Relaxed structures: I41/a SrZnF4(112) on C2/c YNbO4(010)

1 cell of SrZnF4(112) on 2 of YNbO4(010), with [11-1] along [100]; the film is strained by +2.7% and −2.1% in the plane and −0.2% along its normal. The learned potential PET-MAD placed the film on the substrate, for up to three pairs of terminations. DFT then relaxed up to 6 Å on each side of the interface, with the rest of the substrate held and the rest of the film rigid, and the same atoms of each slab alone.

The interface (48 F, 16 Nb, 64 O, 12 Sr, 16 Y and 12 Zn atoms), relaxed in r2SCAN+rVV10:
168
Lattice="-4.6716 5.2699 0 -5.4743 -5.2699 0 0 0 53.76" pbc="T T F"
O -5.322 -1.086 6.992
O -7.354 1.097 6.991
O -2.281 1.097 6.991
O -4.921 4.184 6.992
Y -4.005 -2.634 7.982
Nb -6.341 0.003 8.047
Nb -1.268 0.003 8.047
Y -3.603 2.636 7.982
O -5.515 -4.006 8.873
O -7.563 -1.265 8.868
O -2.49 -1.265 8.868
O -5.114 1.264 8.873
O -4.974 -1.314 9.68
O -7.705 1.314 9.68
O -2.632 1.314 9.68
O -4.572 3.956 9.68
Nb -8.878 0.001 10.454
Nb -3.805 0.001 10.454
Y -6.54 -2.634 10.703
Y -6.139 2.635 10.703
O -5.413 -4.426 11.579
O -7.67 -0.844 11.577
O -2.597 -0.844 11.577
O -5.012 0.844 11.579
O -5.2 -1.791 12.463
O -7.483 1.791 12.463
O -2.41 1.791 12.463
O -4.798 3.478 12.463
Y -6.341 0 13.361
Y -1.268 0 13.361
Nb -4.005 -2.635 13.602
Nb -3.604 2.635 13.602
O -5.166 -3.93 14.422
O -7.918 -1.34 14.422
O -2.845 -1.34 14.422
O -4.765 1.34 14.422
O -5.381 -1.339 15.117
O -7.301 1.339 15.117
O -2.228 1.339 15.117
O -4.98 3.93 15.117
Nb -6.542 -2.635 15.937
Nb -6.141 2.635 15.937
Y -8.878 0 16.178
Y -3.805 0 16.178
O -5.348 -3.479 17.076
O -7.736 -1.791 17.076
O -2.663 -1.791 17.076
O -4.946 1.791 17.076
O -5.147 -0.844 17.926
O -7.536 0.844 17.926
O -2.463 0.844 17.926
O -4.745 4.426 17.926
Y -4.005 -2.635 18.825
Y -3.604 2.635 18.825
Nb -6.341 0 19.066
Nb -1.268 0 19.066
O -5.582 -3.975 19.886
O -7.502 -1.295 19.886
O -2.429 -1.296 19.886
O -5.181 1.296 19.886
O -4.965 -1.295 20.58
O -7.717 1.295 20.58
O -2.644 1.296 20.58
O -4.564 3.974 20.58
Nb -8.878 0 21.4
Nb -3.805 0 21.4
Y -6.542 -2.635 21.642
Y -6.141 2.635 21.642
O -5.401 -4.426 22.54
O -7.683 -0.844 22.54
O -2.61 -0.844 22.54
O -4.999 0.844 22.54
O -5.193 -1.786 23.384
O -7.478 1.791 23.411
O -2.412 1.789 23.392
O -4.798 3.481 23.396
Y -6.344 0.001 24.291
Y -1.268 -0.004 24.289
Nb -4.01 -2.627 24.537
Nb -3.6 2.64 24.535
O -5.192 -3.918 25.344
O -7.896 -1.338 25.333
O -2.822 -1.35 25.358
O -4.8 1.359 25.35
O -5.335 -1.358 26.023
O -2.278 1.337 26.029
O -7.358 1.358 26.104
O -4.919 3.924 26.062
Nb -6.532 -2.662 26.81
Nb -6.117 2.636 26.852
Y -3.812 -0.002 27.099
Y -8.882 -0.007 27.152
O -5.598 -3.686 27.989
O -7.708 -1.796 27.966
O -2.39 -1.561 28.049
O -5.072 1.697 28.017
F -5.02 -0.987 28.675
F -7.822 0.815 28.945
F -2.772 0.823 29.079
F -4.452 4.359 29.108
Zn -3.013 2.843 29.61
Zn -1.673 -0.746 29.76
Sr -4.565 -2.852 30.122
Sr -5.808 0.664 30.234
F -6.879 -2.128 30.742
F -6.852 2.866 30.714
F -4.157 2.282 31.021
F -4.321 -0.785 31.42
F -1.241 0.025 31.488
F -4.758 -3.475 32.409
F -6.538 0.901 32.536
F -8.649 -1.287 32.926
Sr -7.2 -3.312 33.048
Sr -5.466 3.206 33.023
Zn -4.482 -0.588 33.332
Zn -8.315 0.534 33.269
F -3.981 1.222 33.586
F -2.976 -1.62 33.959
F -6.009 -1.435 34.031
F -0.494 0.195 34.419
F -7.856 0.856 35.053
F -2.385 2.325 35.504
F -5.314 2.765 35.525
F -4.385 -0.185 36.066
Zn -5.679 -4.867 36.31
Sr -2.966 -2.258 36.34
Sr -6.691 -0.941 36.32
Zn -3.978 1.667 36.352
F -5.271 -3.016 36.599
F -9.012 -0.693 37.136
F -1.797 -0.255 37.16
F -6.472 1.216 37.609
F -3.688 1.877 38.242
F -3.691 -1.925 38.693
F -6.621 -1.484 38.714
F -5.691 -4.434 39.255
Zn -5.285 -2.582 39.541
Sr -8.944 -1.237 39.53
Sr -2.523 0.08 39.51
Zn -6.183 1.423 39.499
F -5.775 3.275 39.788
F -4.844 0.328 40.326
F -7.775 0.766 40.349
F -2.304 2.237 40.798
F -4.994 -2.372 41.432
F -2.453 -0.463 41.904
F -4.195 4.366 41.883
F -6.165 1.85 42.441
Sr -8.485 1.132 42.649
Zn -7.487 -2.925 42.72
Sr -4.793 -0.258 42.749
Zn -5.798 3.72 42.758
F -7.124 -1.049 43.115
F -6.098 -4.009 43.472
F -3.636 1.712 43.522
F -3.444 -1.913 44.001
F -5.233 3.911 44.571
F -8.271 0.794 44.989
F -5.55 -0.008 45.194
F -7.379 -2.657 45.399
Zn -7.276 -0.76 45.583
Sr -5.878 -4.554 45.914
Sr -4.283 2.029 45.877
Zn -3.259 -1.869 45.957
F -2.791 0.032 46.282
F -4.886 -2.496 46.675
F -6.42 2.568 46.737
F -8.894 -1.022 46.755

The strained slab of I41/a SrZnF4(112) alone (48 F, 12 Sr and 12 Zn atoms), relaxed in r2SCAN+rVV10:
72
Lattice="-4.6716 5.2699 0 -5.4743 -5.2699 0 0 0 30.72" pbc="T T F"
F -6.723 -1.153 6.561
F -0.593 0.34 6.631
F -3.731 0.491 6.555
F -2.664 -2.203 7.049
Sr -5.053 -2.88 7.391
Zn -2.21 -0.297 7.361
Sr -5.86 1.061 7.419
Zn -8.333 -1.417 7.733
F -8.243 0.484 7.901
F -4.585 3.092 8.101
F -7.343 -2.982 8.3
F -4.91 -0.81 8.744
F -2.002 -0.257 9.308
F -4.843 -3.418 9.831
F -6.508 1.373 9.775
F -8.497 -1.13 10.164
Sr -5.352 3.344 10.545
Sr -7.142 -3.311 10.642
Zn -4.366 -0.633 10.569
Zn -8.136 0.744 10.571
F -3.982 1.236 10.857
F -3.012 -1.715 11.396
F -5.983 -1.264 11.427
F -0.491 0.197 11.853
F -7.852 0.859 12.487
F -2.382 2.327 12.938
F -5.311 2.768 12.959
F -4.382 -0.182 13.5
Zn -5.676 -4.865 13.744
Sr -2.962 -2.256 13.774
Sr -6.688 -0.938 13.754
Zn -3.975 1.67 13.786
F -5.268 -3.013 14.033
F -9.009 -0.691 14.57
F -1.794 -0.252 14.594
F -6.469 1.218 15.043
F -3.684 1.88 15.676
F -3.688 -1.922 16.127
F -6.617 -1.481 16.148
F -5.688 -4.431 16.689
Sr -2.52 0.083 16.944
Zn -6.18 1.426 16.934
Zn -5.282 -2.579 16.975
Sr -8.94 -1.235 16.964
F -5.772 3.278 17.222
F -4.841 0.33 17.76
F -7.772 0.769 17.783
F -2.301 2.239 18.232
F -4.991 -2.369 18.866
F -2.45 -0.46 19.338
F -4.192 4.369 19.317
F -6.162 1.853 19.875
Sr -8.481 1.135 20.083
Zn -7.483 -2.922 20.154
Sr -4.79 -0.256 20.183
Zn -5.795 3.722 20.192
F -7.121 -1.046 20.549
F -6.095 -4.006 20.906
F -3.633 1.714 20.956
F -3.44 -1.91 21.435
F -5.23 3.914 22.005
F -8.268 0.797 22.423
F -5.547 -0.006 22.628
F -7.375 -2.655 22.833
Zn -7.272 -0.758 23.017
Sr -5.875 -4.551 23.348
Sr -4.28 2.032 23.311
Zn -3.255 -1.866 23.391
F -2.788 0.034 23.716
F -4.882 -2.494 24.108
F -8.89 -1.019 24.189
F -6.417 2.57 24.171
